Relaxed structures from a DFT study of an adlayer of atomic H on Al-terminated NiAl(100)

They can include metastable forms and reference structures, such as a clean host or a free molecule. Learned potentials proposed many of the starting structures, and made any amorphous part.

A slab (Al48HNi36), relaxed in rev-vdW-DF2 with the first 48 atoms held:
85
Lattice="10.3862 0 0 -3.9947 9.5872 0 0 0 22.5" pbc="T T F"
Al 1.997 0.4 6
Al 5.992 1.198 6
Al -0.399 1.997 6
Al 3.595 2.796 6
Al 7.59 3.595 6
Al 1.198 4.394 6
Al 5.193 5.193 6
Al -1.198 5.992 6
Al 2.796 6.791 6
Al 6.791 7.59 6
Al 0.399 8.389 6
Al 4.394 9.188 6
Ni 0 0 7.44
Ni 3.995 0.799 7.44
Ni 7.989 1.598 7.44
Ni 1.598 2.397 7.44
Ni 5.593 3.196 7.44
Ni -0.799 3.995 7.44
Ni 3.196 4.794 7.44
Ni 7.19 5.593 7.44
Ni 0.799 6.392 7.44
Ni 4.794 7.19 7.44
Ni -1.598 7.989 7.44
Ni 2.397 8.788 7.44
Al 1.997 0.4 8.881
Al 5.992 1.198 8.881
Al -0.399 1.997 8.881
Al 3.595 2.796 8.881
Al 7.59 3.595 8.881
Al 1.198 4.394 8.881
Al 5.193 5.193 8.881
Al -1.198 5.992 8.881
Al 2.796 6.791 8.881
Al 6.791 7.59 8.881
Al 0.399 8.389 8.881
Al 4.394 9.188 8.881
Ni 0 0 10.321
Ni 3.995 0.799 10.321
Ni 7.989 1.598 10.321
Ni 1.598 2.397 10.321
Ni 5.593 3.196 10.321
Ni -0.799 3.995 10.321
Ni 3.196 4.794 10.321
Ni 7.19 5.593 10.321
Ni 0.799 6.392 10.321
Ni 4.794 7.19 10.321
Ni -1.598 7.989 10.321
Ni 2.397 8.788 10.321
Al 2.014 0.408 11.777
Al 5.992 1.199 11.78
Al -0.417 1.989 11.778
Al 3.591 2.799 11.782
Al 7.584 3.586 11.771
Al 1.202 4.392 11.763
Al 5.192 5.174 11.778
Al -1.198 5.992 11.754
Al 2.798 6.81 11.777
Al 6.787 7.593 11.763
Al 0.405 8.398 11.77
Al 4.399 9.185 11.782
Ni -0.798 4.007 13.22
Ni 7.201 5.598 13.22
Ni 0.789 6.386 13.22
Ni -1.599 7.978 13.22
Ni 4.047 0.813 13.302
Ni 7.936 1.584 13.304
Ni 1.556 2.4 13.259
Ni 5.6 3.142 13.304
Ni 3.177 4.831 13.259
Ni 4.813 7.153 13.259
Ni 2.389 8.842 13.303
Ni -3.953 9.584 13.259
Al 2.034 0.401 14.615
Al -0.436 1.996 14.615
Al 3.553 2.824 14.594
Al 7.611 3.627 14.597
Al 1.18 4.406 14.617
Al 5.206 5.159 14.615
Al -1.198 5.992 14.615
Al 2.783 6.825 14.615
Al 6.809 7.577 14.617
Al 0.378 8.357 14.597
Al 4.436 9.16 14.594
Al 5.991 1.197 14.813
H 5.992 1.198 16.418

A slab (Al48HNi36), relaxed in rev-vdW-DF2 with the first 48 atoms held:
85
Lattice="10.3862 0 0 -3.9947 9.5872 0 0 0 22.5" pbc="T T F"
Al 1.997 0.4 6
Al 5.992 1.198 6
Al -0.399 1.997 6
Al 3.595 2.796 6
Al 7.59 3.595 6
Al 1.198 4.394 6
Al 5.193 5.193 6
Al -1.198 5.992 6
Al 2.796 6.791 6
Al 6.791 7.59 6
Al 0.399 8.389 6
Al 4.394 9.188 6
Ni 0 0 7.44
Ni 3.995 0.799 7.44
Ni 7.989 1.598 7.44
Ni 1.598 2.397 7.44
Ni 5.593 3.196 7.44
Ni -0.799 3.995 7.44
Ni 3.196 4.794 7.44
Ni 7.19 5.593 7.44
Ni 0.799 6.392 7.44
Ni 4.794 7.19 7.44
Ni -1.598 7.989 7.44
Ni 2.397 8.788 7.44
Al 1.997 0.4 8.881
Al 5.992 1.198 8.881
Al -0.399 1.997 8.881
Al 3.595 2.796 8.881
Al 7.59 3.595 8.881
Al 1.198 4.394 8.881
Al 5.193 5.193 8.881
Al -1.198 5.992 8.881
Al 2.796 6.791 8.881
Al 6.791 7.59 8.881
Al 0.399 8.389 8.881
Al 4.394 9.188 8.881
Ni 0 0 10.321
Ni 3.995 0.799 10.321
Ni 7.989 1.598 10.321
Ni 1.598 2.397 10.321
Ni 5.593 3.196 10.321
Ni -0.799 3.995 10.321
Ni 3.196 4.794 10.321
Ni 7.19 5.593 10.321
Ni 0.799 6.392 10.321
Ni 4.794 7.19 10.321
Ni -1.598 7.989 10.321
Ni 2.397 8.788 10.321
Al 1.972 0.402 11.775
Al 6.001 1.212 11.756
Al -0.439 1.989 11.778
Al 3.583 2.819 11.775
Al 7.574 3.571 11.794
Al 1.19 4.434 11.779
Al 5.201 5.153 11.778
Al -1.182 6.016 11.794
Al 2.808 6.768 11.775
Al 6.831 7.598 11.779
Al 0.39 8.375 11.756
Al 4.42 9.185 11.775
Ni 3.997 0.798 13.122
Ni 2.395 8.79 13.121
Ni 1.519 2.45 13.178
Ni -0.83 4.015 13.245
Ni 7.221 5.572 13.244
Ni 4.873 7.138 13.178
Ni 0 0 13.308
Ni 3.196 4.794 13.308
Ni 7.928 1.532 13.359
Ni 5.555 3.114 13.359
Ni 0.835 6.474 13.359
Ni -1.535 8.055 13.359
Al 2.01 0.493 14.624
Al -0.424 2.01 14.617
Al 3.513 2.749 14.624
Al 7.58 3.58 14.636
Al 1.177 4.412 14.617
Al 5.214 5.175 14.617
Al -1.189 6.006 14.635
Al 2.877 6.839 14.624
Al 6.816 7.577 14.617
Al 4.382 9.094 14.624
Al 5.925 1.099 14.674
Al 0.467 8.491 14.674
H 5.195 0.003 15.922

A slab (Al48H4Ni36), relaxed in rev-vdW-DF2 with the first 48 atoms held:
88
Lattice="10.3862 0 0 -3.9947 9.5872 0 0 0 22.5" pbc="T T F"
Al 1.997 0.4 6
Al 5.992 1.198 6
Al -0.399 1.997 6
Al 3.595 2.796 6
Al 7.59 3.595 6
Al 1.198 4.394 6
Al 5.193 5.193 6
Al -1.198 5.992 6
Al 2.796 6.791 6
Al 6.791 7.59 6
Al 0.399 8.389 6
Al 4.394 9.188 6
Ni 0 0 7.44
Ni 3.995 0.799 7.44
Ni 7.989 1.598 7.44
Ni 1.598 2.397 7.44
Ni 5.593 3.196 7.44
Ni -0.799 3.995 7.44
Ni 3.196 4.794 7.44
Ni 7.19 5.593 7.44
Ni 0.799 6.392 7.44
Ni 4.794 7.19 7.44
Ni -1.598 7.989 7.44
Ni 2.397 8.788 7.44
Al 1.997 0.4 8.881
Al 5.992 1.198 8.881
Al -0.399 1.997 8.881
Al 3.595 2.796 8.881
Al 7.59 3.595 8.881
Al 1.198 4.394 8.881
Al 5.193 5.193 8.881
Al -1.198 5.992 8.881
Al 2.796 6.791 8.881
Al 6.791 7.59 8.881
Al 0.399 8.389 8.881
Al 4.394 9.188 8.881
Ni 0 0 10.321
Ni 3.995 0.799 10.321
Ni 7.989 1.598 10.321
Ni 1.598 2.397 10.321
Ni 5.593 3.196 10.321
Ni -0.799 3.995 10.321
Ni 3.196 4.794 10.321
Ni 7.19 5.593 10.321
Ni 0.799 6.392 10.321
Ni 4.794 7.19 10.321
Ni -1.598 7.989 10.321
Ni 2.397 8.788 10.321
Al 4.394 9.188 11.746
Al 2.017 0.398 11.758
Al 6.008 1.188 11.764
Al -0.411 1.98 11.764
Al 3.575 2.81 11.767
Al 7.581 3.613 11.758
Al 1.198 4.394 11.752
Al 5.202 5.176 11.758
Al -1.178 5.979 11.767
Al 2.808 6.809 11.764
Al 6.775 7.601 11.764
Al 0.38 8.39 11.758
Ni 4.061 0.842 13.239
Ni 1.525 2.381 13.232
Ni 5.578 3.118 13.239
Ni -0.786 3.921 13.232
Ni 3.183 4.867 13.232
Ni 7.205 5.67 13.239
Ni 0.871 6.408 13.232
Ni -1.664 7.946 13.239
Ni 0.032 0.003 13.259
Ni 7.979 1.629 13.259
Ni 4.803 7.16 13.259
Ni 2.365 8.786 13.259
Al 2.061 0.408 14.539
Al 7.573 3.657 14.539
Al 1.198 4.394 14.546
Al 5.21 5.131 14.539
Al 0.336 8.381 14.539
Al 4.394 9.188 14.477
Al 3.533 2.837 14.564
Al -1.137 5.951 14.564
Al 6.015 1.183 14.756
Al -0.421 1.964 14.752
Al 2.818 6.824 14.752
Al 6.768 7.605 14.756
H 5.984 1.204 16.361
H -0.396 2.003 16.357
H 2.794 6.787 16.357
H 6.8 7.584 16.361

A slab (Al48H4Ni36), relaxed in rev-vdW-DF2 with the first 48 atoms held:
88
Lattice="10.3862 0 0 -3.9947 9.5872 0 0 0 22.5" pbc="T T F"
Al 1.997 0.4 6
Al 5.992 1.198 6
Al -0.399 1.997 6
Al 3.595 2.796 6
Al 7.59 3.595 6
Al 1.198 4.394 6
Al 5.193 5.193 6
Al -1.198 5.992 6
Al 2.796 6.791 6
Al 6.791 7.59 6
Al 0.399 8.389 6
Al 4.394 9.188 6
Ni 0 0 7.44
Ni 3.995 0.799 7.44
Ni 7.989 1.598 7.44
Ni 1.598 2.397 7.44
Ni 5.593 3.196 7.44
Ni -0.799 3.995 7.44
Ni 3.196 4.794 7.44
Ni 7.19 5.593 7.44
Ni 0.799 6.392 7.44
Ni 4.794 7.19 7.44
Ni -1.598 7.989 7.44
Ni 2.397 8.788 7.44
Al 1.997 0.4 8.881
Al 5.992 1.198 8.881
Al -0.399 1.997 8.881
Al 3.595 2.796 8.881
Al 7.59 3.595 8.881
Al 1.198 4.394 8.881
Al 5.193 5.193 8.881
Al -1.198 5.992 8.881
Al 2.796 6.791 8.881
Al 6.791 7.59 8.881
Al 0.399 8.389 8.881
Al 4.394 9.188 8.881
Ni 0 0 10.321
Ni 3.995 0.799 10.321
Ni 7.989 1.598 10.321
Ni 1.598 2.397 10.321
Ni 5.593 3.196 10.321
Ni -0.799 3.995 10.321
Ni 3.196 4.794 10.321
Ni 7.19 5.593 10.321
Ni 0.799 6.392 10.321
Ni 4.794 7.19 10.321
Ni -1.598 7.989 10.321
Ni 2.397 8.788 10.321
Al 5.194 5.194 11.746
Al 1.992 0.392 11.754
Al 5.976 1.179 11.763
Al -0.403 1.987 11.763
Al 3.603 2.809 11.761
Al 7.588 3.613 11.754
Al 1.186 4.373 11.763
Al -1.177 6.006 11.765
Al 2.813 6.796 11.754
Al 6.784 7.579 11.776
Al 0.392 8.382 11.763
Al 4.399 9.213 11.765
Ni 3.925 0.8 13.231
Ni 7.932 1.684 13.242
Ni 1.624 2.334 13.233
Ni 5.642 3.188 13.23
Ni -0.855 3.981 13.244
Ni 3.169 4.837 13.23
Ni 0.9 6.374 13.241
Ni 2.408 8.733 13.244
Ni 7.221 5.598 13.251
Ni 4.787 7.22 13.251
Ni -1.664 8.028 13.272
Ni -3.932 9.54 13.272
Al -0.407 1.974 14.531
Al 5.188 5.185 14.497
Al -1.128 6.027 14.536
Al 0.382 8.375 14.531
Al 4.4 9.266 14.536
Al 5.938 1.148 14.56
Al 3.625 2.842 14.557
Al 1.172 4.327 14.559
Al 2.005 0.411 14.768
Al 7.58 3.631 14.757
Al 2.833 6.796 14.757
Al 6.761 7.544 14.755
H 2.043 0.466 16.369
H 7.577 3.607 16.362
H 2.812 6.783 16.362
H 6.748 7.524 16.359

A slab (Al48H4Ni36), relaxed in rev-vdW-DF2 with the first 48 atoms held:
88
Lattice="10.3862 0 0 -3.9947 9.5872 0 0 0 22.5" pbc="T T F"
Al 1.997 0.4 6
Al 5.992 1.198 6
Al -0.399 1.997 6
Al 3.595 2.796 6
Al 7.59 3.595 6
Al 1.198 4.394 6
Al 5.193 5.193 6
Al -1.198 5.992 6
Al 2.796 6.791 6
Al 6.791 7.59 6
Al 0.399 8.389 6
Al 4.394 9.188 6
Ni 0 0 7.44
Ni 3.995 0.799 7.44
Ni 7.989 1.598 7.44
Ni 1.598 2.397 7.44
Ni 5.593 3.196 7.44
Ni -0.799 3.995 7.44
Ni 3.196 4.794 7.44
Ni 7.19 5.593 7.44
Ni 0.799 6.392 7.44
Ni 4.794 7.19 7.44
Ni -1.598 7.989 7.44
Ni 2.397 8.788 7.44
Al 1.997 0.4 8.881
Al 5.992 1.198 8.881
Al -0.399 1.997 8.881
Al 3.595 2.796 8.881
Al 7.59 3.595 8.881
Al 1.198 4.394 8.881
Al 5.193 5.193 8.881
Al -1.198 5.992 8.881
Al 2.796 6.791 8.881
Al 6.791 7.59 8.881
Al 0.399 8.389 8.881
Al 4.394 9.188 8.881
Ni 0 0 10.321
Ni 3.995 0.799 10.321
Ni 7.989 1.598 10.321
Ni 1.598 2.397 10.321
Ni 5.593 3.196 10.321
Ni -0.799 3.995 10.321
Ni 3.196 4.794 10.321
Ni 7.19 5.593 10.321
Ni 0.799 6.392 10.321
Ni 4.794 7.19 10.321
Ni -1.598 7.989 10.321
Ni 2.397 8.788 10.321
Al 1.192 4.398 11.746
Al 2.009 0.403 11.758
Al 5.996 1.184 11.773
Al -0.397 1.977 11.769
Al 3.591 2.808 11.771
Al 7.571 3.604 11.758
Al 5.202 5.179 11.755
Al -1.178 5.991 11.753
Al 2.813 6.798 11.777
Al 6.777 7.588 11.751
Al 0.38 8.402 11.764
Al 4.394 9.192 11.751
Ni 7.957 1.624 13.244
Ni 1.617 2.41 13.233
Ni -0.82 3.962 13.185
Ni 3.183 4.806 13.244
Ni 7.224 5.652 13.229
Ni 0.859 6.424 13.235
Ni -1.675 7.96 13.228
Ni -3.962 9.531 13.236
Ni 4.02 0.875 13.269
Ni 5.565 3.12 13.266
Ni 4.816 7.177 13.257
Ni 2.376 8.775 13.259
Al 2.015 0.405 14.544
Al 1.156 4.394 14.532
Al 5.225 5.154 14.509
Al 0.328 8.405 14.54
Al 4.403 9.207 14.505
Al -0.395 1.968 14.583
Al 7.58 3.639 14.565
Al -1.143 5.975 14.553
Al 3.569 2.838 14.749
Al 2.826 6.797 14.743
Al 6.006 1.166 14.754
Al 6.777 7.577 14.758
H 2.802 6.777 16.348
H 6.043 1.156 16.356
H 3.515 2.861 16.351
H 6.809 7.577 16.362

A slab (Al48H4Ni36), relaxed in rev-vdW-DF2 with the first 48 atoms held:
88
Lattice="10.3862 0 0 -3.9947 9.5872 0 0 0 22.5" pbc="T T F"
Al 1.997 0.4 6
Al 5.992 1.198 6
Al -0.399 1.997 6
Al 3.595 2.796 6
Al 7.59 3.595 6
Al 1.198 4.394 6
Al 5.193 5.193 6
Al -1.198 5.992 6
Al 2.796 6.791 6
Al 6.791 7.59 6
Al 0.399 8.389 6
Al 4.394 9.188 6
Ni 0 0 7.44
Ni 3.995 0.799 7.44
Ni 7.989 1.598 7.44
Ni 1.598 2.397 7.44
Ni 5.593 3.196 7.44
Ni -0.799 3.995 7.44
Ni 3.196 4.794 7.44
Ni 7.19 5.593 7.44
Ni 0.799 6.392 7.44
Ni 4.794 7.19 7.44
Ni -1.598 7.989 7.44
Ni 2.397 8.788 7.44
Al 1.997 0.4 8.881
Al 5.992 1.198 8.881
Al -0.399 1.997 8.881
Al 3.595 2.796 8.881
Al 7.59 3.595 8.881
Al 1.198 4.394 8.881
Al 5.193 5.193 8.881
Al -1.198 5.992 8.881
Al 2.796 6.791 8.881
Al 6.791 7.59 8.881
Al 0.399 8.389 8.881
Al 4.394 9.188 8.881
Ni 0 0 10.321
Ni 3.995 0.799 10.321
Ni 7.989 1.598 10.321
Ni 1.598 2.397 10.321
Ni 5.593 3.196 10.321
Ni -0.799 3.995 10.321
Ni 3.196 4.794 10.321
Ni 7.19 5.593 10.321
Ni 0.799 6.392 10.321
Ni 4.794 7.19 10.321
Ni -1.598 7.989 10.321
Ni 2.397 8.788 10.321
Al 6.804 7.585 11.75
Al 1.99 0.417 11.75
Al 5.998 1.21 11.752
Al -0.382 2.006 11.75
Al 3.602 2.789 11.781
Al 7.596 3.589 11.766
Al 1.207 4.416 11.784
Al 5.177 5.184 11.763
Al -1.218 5.99 11.758
Al 2.796 6.784 11.756
Al 0.4 8.39 11.766
Al 4.378 9.162 11.754
Ni 4.001 0.786 13.237
Ni 8.037 1.558 13.188
Ni -0.754 3.998 13.237
Ni 7.116 5.571 13.225
Ni 4.832 7.145 13.231
Ni -1.566 8.031 13.227
Ni 2.352 8.791 13.239
Ni 6.357 9.572 13.173
Ni 1.622 2.473 13.266
Ni 5.574 3.232 13.27
Ni 3.217 4.746 13.293
Ni 0.755 6.42 13.261
Al 1.95 0.429 14.525
Al 6.036 1.225 14.531
Al -1.274 5.987 14.537
Al 2.804 6.793 14.504
Al -0.385 1.975 14.562
Al 7.627 3.565 14.556
Al 6.823 7.613 14.558
Al 4.382 9.144 14.58
Al 3.61 2.745 14.745
Al 1.196 4.445 14.749
Al 0.386 8.406 14.746
Al 5.191 5.196 14.761
H 3.623 2.673 16.344
H 1.121 4.446 16.352
H 5.261 5.255 16.36
H 0.372 8.419 16.351

A slab (Al48H6Ni36), relaxed in rev-vdW-DF2 with the first 48 atoms held:
90
Lattice="10.3862 0 0 -3.9947 9.5872 0 0 0 22.5" pbc="T T F"
Al 1.997 0.4 6
Al 5.992 1.198 6
Al -0.399 1.997 6
Al 3.595 2.796 6
Al 7.59 3.595 6
Al 1.198 4.394 6
Al 5.193 5.193 6
Al -1.198 5.992 6
Al 2.796 6.791 6
Al 6.791 7.59 6
Al 0.399 8.389 6
Al 4.394 9.188 6
Ni 0 0 7.44
Ni 3.995 0.799 7.44
Ni 7.989 1.598 7.44
Ni 1.598 2.397 7.44
Ni 5.593 3.196 7.44
Ni -0.799 3.995 7.44
Ni 3.196 4.794 7.44
Ni 7.19 5.593 7.44
Ni 0.799 6.392 7.44
Ni 4.794 7.19 7.44
Ni -1.598 7.989 7.44
Ni 2.397 8.788 7.44
Al 1.997 0.4 8.881
Al 5.992 1.198 8.881
Al -0.399 1.997 8.881
Al 3.595 2.796 8.881
Al 7.59 3.595 8.881
Al 1.198 4.394 8.881
Al 5.193 5.193 8.881
Al -1.198 5.992 8.881
Al 2.796 6.791 8.881
Al 6.791 7.59 8.881
Al 0.399 8.389 8.881
Al 4.394 9.188 8.881
Ni 0 0 10.321
Ni 3.995 0.799 10.321
Ni 7.989 1.598 10.321
Ni 1.598 2.397 10.321
Ni 5.593 3.196 10.321
Ni -0.799 3.995 10.321
Ni 3.196 4.794 10.321
Ni 7.19 5.593 10.321
Ni 0.799 6.392 10.321
Ni 4.794 7.19 10.321
Ni -1.598 7.989 10.321
Ni 2.397 8.788 10.321
Al 2.026 0.442 11.769
Al 5.964 1.156 11.769
Al -0.371 2.039 11.769
Al 3.567 2.754 11.769
Al 7.618 3.638 11.769
Al 1.17 4.352 11.769
Al 5.221 5.235 11.769
Al -1.227 5.95 11.769
Al 2.824 6.833 11.769
Al 6.763 7.548 11.769
Al 0.428 8.431 11.769
Al 4.366 9.145 11.769
Ni 0 0 13.039
Ni 7.989 1.598 13.039
Ni 5.593 3.196 13.039
Ni 3.196 4.794 13.039
Ni 0.799 6.392 13.039
Ni -1.598 7.989 13.039
Ni 3.994 0.799 13.484
Ni 1.598 2.397 13.484
Ni -0.799 3.995 13.484
Ni 7.19 5.593 13.484
Ni 4.793 7.191 13.484
Ni 2.397 8.788 13.484
Al 1.927 0.294 14.62
Al 6.062 1.304 14.62
Al -0.47 1.892 14.62
Al 3.665 2.902 14.62
Al 7.519 3.49 14.62
Al 1.268 4.5 14.62
Al 5.123 5.088 14.62
Al -1.128 6.098 14.62
Al 2.725 6.685 14.62
Al 6.861 7.695 14.62
Al 0.329 8.284 14.62
Al 4.464 9.294 14.62
H 9.188 0.799 15.872
H 6.79 2.397 15.872
H 4.393 3.995 15.872
H 1.997 5.593 15.872
H -0.4 7.19 15.872
H -2.797 8.789 15.872

A slab (Al48H6Ni36), relaxed in rev-vdW-DF2 with the first 48 atoms held:
90
Lattice="10.3862 0 0 -3.9947 9.5872 0 0 0 22.5" pbc="T T F"
Al 1.997 0.4 6
Al 5.992 1.198 6
Al -0.399 1.997 6
Al 3.595 2.796 6
Al 7.59 3.595 6
Al 1.198 4.394 6
Al 5.193 5.193 6
Al -1.198 5.992 6
Al 2.796 6.791 6
Al 6.791 7.59 6
Al 0.399 8.389 6
Al 4.394 9.188 6
Ni 0 0 7.44
Ni 3.995 0.799 7.44
Ni 7.989 1.598 7.44
Ni 1.598 2.397 7.44
Ni 5.593 3.196 7.44
Ni -0.799 3.995 7.44
Ni 3.196 4.794 7.44
Ni 7.19 5.593 7.44
Ni 0.799 6.392 7.44
Ni 4.794 7.19 7.44
Ni -1.598 7.989 7.44
Ni 2.397 8.788 7.44
Al 1.997 0.4 8.881
Al 5.992 1.198 8.881
Al -0.399 1.997 8.881
Al 3.595 2.796 8.881
Al 7.59 3.595 8.881
Al 1.198 4.394 8.881
Al 5.193 5.193 8.881
Al -1.198 5.992 8.881
Al 2.796 6.791 8.881
Al 6.791 7.59 8.881
Al 0.399 8.389 8.881
Al 4.394 9.188 8.881
Ni 0 0 10.321
Ni 3.995 0.799 10.321
Ni 7.989 1.598 10.321
Ni 1.598 2.397 10.321
Ni 5.593 3.196 10.321
Ni -0.799 3.995 10.321
Ni 3.196 4.794 10.321
Ni 7.19 5.593 10.321
Ni 0.799 6.392 10.321
Ni 4.794 7.19 10.321
Ni -1.598 7.989 10.321
Ni 2.397 8.788 10.321
Al 5.982 1.184 11.742
Al -0.39 2.012 11.742
Al 1.188 4.38 11.742
Al 5.203 5.208 11.742
Al 6.781 7.575 11.742
Al 0.409 8.403 11.742
Al 1.988 0.385 11.756
Al 3.605 2.81 11.756
Al 7.58 3.581 11.756
Al -1.189 6.006 11.756
Al 2.787 6.777 11.756
Al 4.404 9.202 11.756
Ni 0 0 13.211
Ni 3.921 0.848 13.232
Ni 7.99 1.598 13.212
Ni 1.673 2.347 13.23
Ni 5.593 3.196 13.211
Ni -0.874 4.045 13.231
Ni 3.196 4.793 13.211
Ni 7.264 5.543 13.231
Ni 0.799 6.391 13.212
Ni 4.72 7.239 13.23
Ni -1.598 7.989 13.212
Ni 2.471 8.739 13.231
Al 5.967 1.161 14.483
Al -0.374 2.035 14.482
Al 1.173 4.356 14.483
Al 5.218 5.23 14.482
Al 6.766 7.553 14.482
Al 0.424 8.426 14.483
Al 1.968 0.355 14.723
Al 3.625 2.841 14.723
Al 7.56 3.551 14.724
Al -1.169 6.037 14.724
Al 2.767 6.746 14.723
Al 4.424 9.232 14.723
H 1.946 0.327 16.326
H 3.645 2.872 16.326
H 7.538 3.521 16.326
H -1.151 6.065 16.326
H 2.749 6.716 16.325
H 4.445 9.261 16.325

A slab (Al48H6Ni36), relaxed in rev-vdW-DF2 with the first 48 atoms held:
90
Lattice="10.3862 0 0 -3.9947 9.5872 0 0 0 22.5" pbc="T T F"
Al 1.997 0.4 6
Al 5.992 1.198 6
Al -0.399 1.997 6
Al 3.595 2.796 6
Al 7.59 3.595 6
Al 1.198 4.394 6
Al 5.193 5.193 6
Al -1.198 5.992 6
Al 2.796 6.791 6
Al 6.791 7.59 6
Al 0.399 8.389 6
Al 4.394 9.188 6
Ni 0 0 7.44
Ni 3.995 0.799 7.44
Ni 7.989 1.598 7.44
Ni 1.598 2.397 7.44
Ni 5.593 3.196 7.44
Ni -0.799 3.995 7.44
Ni 3.196 4.794 7.44
Ni 7.19 5.593 7.44
Ni 0.799 6.392 7.44
Ni 4.794 7.19 7.44
Ni -1.598 7.989 7.44
Ni 2.397 8.788 7.44
Al 1.997 0.4 8.881
Al 5.992 1.198 8.881
Al -0.399 1.997 8.881
Al 3.595 2.796 8.881
Al 7.59 3.595 8.881
Al 1.198 4.394 8.881
Al 5.193 5.193 8.881
Al -1.198 5.992 8.881
Al 2.796 6.791 8.881
Al 6.791 7.59 8.881
Al 0.399 8.389 8.881
Al 4.394 9.188 8.881
Ni 0 0 10.321
Ni 3.995 0.799 10.321
Ni 7.989 1.598 10.321
Ni 1.598 2.397 10.321
Ni 5.593 3.196 10.321
Ni -0.799 3.995 10.321
Ni 3.196 4.794 10.321
Ni 7.19 5.593 10.321
Ni 0.799 6.392 10.321
Ni 4.794 7.19 10.321
Ni -1.598 7.989 10.321
Ni 2.397 8.788 10.321
Al 4.372 9.154 11.748
Al 2.029 0.431 11.764
Al 5.951 1.165 11.762
Al -0.375 2.034 11.758
Al 3.551 2.776 11.782
Al 7.607 3.636 11.764
Al 1.174 4.357 11.769
Al 5.219 5.228 11.77
Al -1.2 5.943 11.782
Al 2.827 6.837 11.77
Al 6.775 7.539 11.762
Al 0.422 8.426 11.77
Ni 7.976 1.591 13.023
Ni 5.574 3.194 13.042
Ni -1.592 7.971 13.042
Ni 6.391 9.572 13.023
Ni 3.194 4.848 13.109
Ni 0.85 6.411 13.109
Ni 1.581 2.336 13.434
Ni -0.849 3.956 13.434
Ni 4.807 7.188 13.409
Ni 2.389 8.799 13.409
Ni 3.968 0.838 13.497
Ni 7.237 5.583 13.497
Al 1.227 4.437 14.54
Al 1.91 0.269 14.617
Al 6.051 1.279 14.612
Al -0.483 1.873 14.602
Al 3.639 2.941 14.64
Al 7.503 3.465 14.617
Al 5.157 5.105 14.623
Al -1.081 6.088 14.64
Al 6.843 7.676 14.612
Al 0.332 8.321 14.623
Al 4.454 9.278 14.583
Al 2.78 6.766 14.721
H 9.173 0.778 15.847
H 6.779 2.364 15.866
H 4.462 4.01 15.88
H -0.412 7.259 15.88
H -2.823 8.764 15.866
H 2.629 6.54 16.312

A slab (Al48H6Ni36), relaxed in rev-vdW-DF2 with the first 48 atoms held:
90
Lattice="10.3862 0 0 -3.9947 9.5872 0 0 0 22.5" pbc="T T F"
Al 1.997 0.4 6
Al 5.992 1.198 6
Al -0.399 1.997 6
Al 3.595 2.796 6
Al 7.59 3.595 6
Al 1.198 4.394 6
Al 5.193 5.193 6
Al -1.198 5.992 6
Al 2.796 6.791 6
Al 6.791 7.59 6
Al 0.399 8.389 6
Al 4.394 9.188 6
Ni 0 0 7.44
Ni 3.995 0.799 7.44
Ni 7.989 1.598 7.44
Ni 1.598 2.397 7.44
Ni 5.593 3.196 7.44
Ni -0.799 3.995 7.44
Ni 3.196 4.794 7.44
Ni 7.19 5.593 7.44
Ni 0.799 6.392 7.44
Ni 4.794 7.19 7.44
Ni -1.598 7.989 7.44
Ni 2.397 8.788 7.44
Al 1.997 0.4 8.881
Al 5.992 1.198 8.881
Al -0.399 1.997 8.881
Al 3.595 2.796 8.881
Al 7.59 3.595 8.881
Al 1.198 4.394 8.881
Al 5.193 5.193 8.881
Al -1.198 5.992 8.881
Al 2.796 6.791 8.881
Al 6.791 7.59 8.881
Al 0.399 8.389 8.881
Al 4.394 9.188 8.881
Ni 0 0 10.321
Ni 3.995 0.799 10.321
Ni 7.989 1.598 10.321
Ni 1.598 2.397 10.321
Ni 5.593 3.196 10.321
Ni -0.799 3.995 10.321
Ni 3.196 4.794 10.321
Ni 7.19 5.593 10.321
Ni 0.799 6.392 10.321
Ni 4.794 7.19 10.321
Ni -1.598 7.989 10.321
Ni 2.397 8.788 10.321
Al 2.015 0.388 11.74
Al 7.572 3.607 11.74
Al 1.198 4.394 11.723
Al 5.211 5.181 11.74
Al 0.382 8.401 11.74
Al 4.394 9.188 11.723
Al 6.007 1.188 11.757
Al -0.399 1.997 11.763
Al 3.58 2.806 11.757
Al -1.183 5.982 11.757
Al 2.796 6.791 11.763
Al 6.776 7.6 11.757
Ni 0.017 0.012 13.209
Ni 4.045 0.875 13.23
Ni 7.993 1.619 13.209
Ni 1.593 2.376 13.209
Ni 5.541 3.119 13.23
Ni -0.816 3.983 13.208
Ni 3.213 4.806 13.208
Ni 7.242 5.669 13.23
Ni 0.804 6.412 13.209
Ni 4.79 7.17 13.209
Ni -1.648 7.914 13.23
Ni 2.38 8.776 13.209
Al 2.039 0.372 14.491
Al 7.548 3.623 14.49
Al 1.199 4.394 14.455
Al 5.235 5.165 14.49
Al 0.358 8.416 14.491
Al 4.394 9.188 14.455
Al 6.031 1.172 14.719
Al -0.4 1.998 14.701
Al 3.555 2.822 14.719
Al -1.159 5.966 14.719
Al 2.796 6.791 14.701
Al 6.752 7.616 14.72
H 6.067 1.149 16.322
H -0.401 1.999 16.307
H 3.52 2.847 16.322
H -1.123 5.941 16.322
H 2.796 6.79 16.307
H 6.717 7.639 16.322
